Relaxed structures: I41/amd Sn(110) on R-3m HgIn(01-12)

7 cells of Sn(110) on 5 of HgIn(01-12), with [1-1-5] along [4-3-11]; the film is strained by +0.0% and −3.9% in the plane and +1.9% along its normal. The learned potential PET-MAD placed the film on the substrate, for up to three pairs of terminations. DFT then relaxed up to 6 Å on each side of the interface, with the rest of the substrate held and the rest of the film rigid, and the same atoms of each slab alone.

The interface (Hg25In25Sn42), relaxed in r2SCAN+rVV10:
92
Lattice="-7.3399 4.8161 0 -3.67 -9.6322 0 0 0 38.4" pbc="T T F"
Hg -7.326 -5.05 6.905
Hg -3.656 -5.05 6.905
Hg -7.326 -0.234 6.905
Hg -3.656 -0.234 6.905
Hg -7.326 4.582 6.905
In -5.491 -7.456 7.225
In -9.161 -2.64 7.225
In -5.491 -2.64 7.225
In -1.821 -2.64 7.225
In -5.491 2.176 7.225
Hg -9.186 -4.144 9.868
Hg -5.516 -4.144 9.868
Hg -1.846 -4.144 9.868
Hg -5.516 0.672 9.868
Hg -1.846 0.672 9.868
In -7.346 -6.524 9.954
In -3.676 -6.524 9.954
In -7.346 -1.707 9.954
In -3.676 -1.707 9.954
In -7.346 3.109 9.954
Hg -3.67 -7.613 12.712
In -9.175 -5.205 12.712
In -5.505 -5.205 12.712
Hg -7.34 -2.797 12.712
Hg -3.67 -2.797 12.712
In -9.175 -0.388 12.712
In -5.505 -0.388 12.712
In -1.835 -0.388 12.712
Hg -7.34 2.02 12.712
Hg -3.67 2.019 12.712
In -3.746 -8.604 15.499
Hg -5.601 -6.151 15.515
In -3.677 -3.752 15.504
In -7.393 -3.734 15.512
Hg -9.248 -1.359 15.501
Hg -5.559 3.429 15.533
Hg -5.519 -1.351 15.594
In -7.394 1.02 15.576
In -3.702 1.008 15.56
Hg -1.852 -1.378 15.787
In -5.153 -7.147 18.224
Hg -10.597 -4.753 18.289
Hg -7.22 -4.66 18.256
Hg -3.806 -4.532 18.321
In -9.156 -2.155 18.264
In -5.136 2.487 18.346
In -5.643 -2.185 18.417
Hg -3.363 0.149 18.561
Hg -7.335 0.23 18.555
In -1.721 -2.246 18.762
Sn -5.364 -7.684 21.146
Sn -6.957 -4.976 21.125
Sn -2.694 -4.2 21.073
Sn -4.342 -1.416 21.051
Sn -5.871 1.32 21.069
Sn -7.514 4.019 21.08
Sn -8.515 -2.156 21.166
Sn -4.904 -4.209 23.13
Sn -3.358 -6.956 23.192
Sn -9.145 -4.894 23.154
Sn -6.479 -1.47 23.197
Sn -2.323 -0.78 23.192
Sn -8.044 1.28 23.193
Sn -3.878 1.985 23.185
Sn -7.581 -3.405 25.244
Sn -3.386 -2.716 25.249
Sn -4.44 -8.902 25.253
Sn -6.009 -6.123 25.252
Sn -9.146 -0.641 25.267
Sn -4.958 0.05 25.271
Sn -6.537 2.805 25.26
Sn -8.119 -6.418 27.376
Sn -3.925 -5.73 27.376
Sn -9.692 -3.666 27.376
Sn -5.498 -2.978 27.376
Sn -1.303 -2.29 27.376
Sn -7.071 -0.226 27.376
Sn -2.876 0.462 27.376
Sn -5.232 -7.448 29.506
Sn -6.805 -4.696 29.506
Sn -2.611 -4.008 29.506
Sn -8.378 -1.944 29.506
Sn -4.183 -1.256 29.506
Sn -5.756 1.496 29.506
Sn -7.329 4.248 29.506
Sn -3.136 -7.102 31.57
Sn -8.903 -5.038 31.57
Sn -4.708 -4.35 31.57
Sn -6.281 -1.598 31.57
Sn -2.087 -0.91 31.57
Sn -7.854 1.154 31.57
Sn -3.66 1.842 31.57

The strained slab of I41/amd Sn(110) alone (Sn42), relaxed in r2SCAN+rVV10:
42
Lattice="-7.3399 4.8161 0 -3.67 -9.6322 0 0 0 24" pbc="T T F"
Sn -5.391 -7.81 6.685
Sn -6.961 -5.057 6.686
Sn -2.771 -4.373 6.686
Sn -8.534 -2.306 6.685
Sn -4.346 -1.622 6.688
Sn -5.92 1.13 6.686
Sn -7.49 3.884 6.687
Sn -3.495 -6.751 8.723
Sn -9.261 -4.686 8.723
Sn -5.069 -3.999 8.728
Sn -6.642 -1.245 8.727
Sn -2.448 -0.557 8.723
Sn -8.216 1.506 8.725
Sn -4.021 2.194 8.721
Sn -4.422 -8.916 10.899
Sn -5.996 -6.166 10.9
Sn -7.567 -3.412 10.899
Sn -3.373 -2.722 10.9
Sn -9.141 -0.66 10.9
Sn -4.946 0.03 10.9
Sn -6.519 2.781 10.9
Sn -8.182 -6.145 13.03
Sn -3.988 -5.457 13.03
Sn -9.755 -3.393 13.03
Sn -5.561 -2.705 13.03
Sn -1.367 -2.017 13.03
Sn -7.134 0.047 13.03
Sn -2.939 0.735 13.03
Sn -5.295 -7.175 15.159
Sn -6.868 -4.423 15.159
Sn -2.674 -3.735 15.159
Sn -8.441 -1.671 15.159
Sn -4.247 -0.983 15.159
Sn -5.819 1.769 15.159
Sn -7.392 4.521 15.159
Sn -3.199 -6.829 17.224
Sn -8.966 -4.765 17.224
Sn -4.772 -4.077 17.224
Sn -6.345 -1.325 17.224
Sn -2.15 -0.637 17.224
Sn -7.917 1.427 17.224
Sn -3.723 2.115 17.224
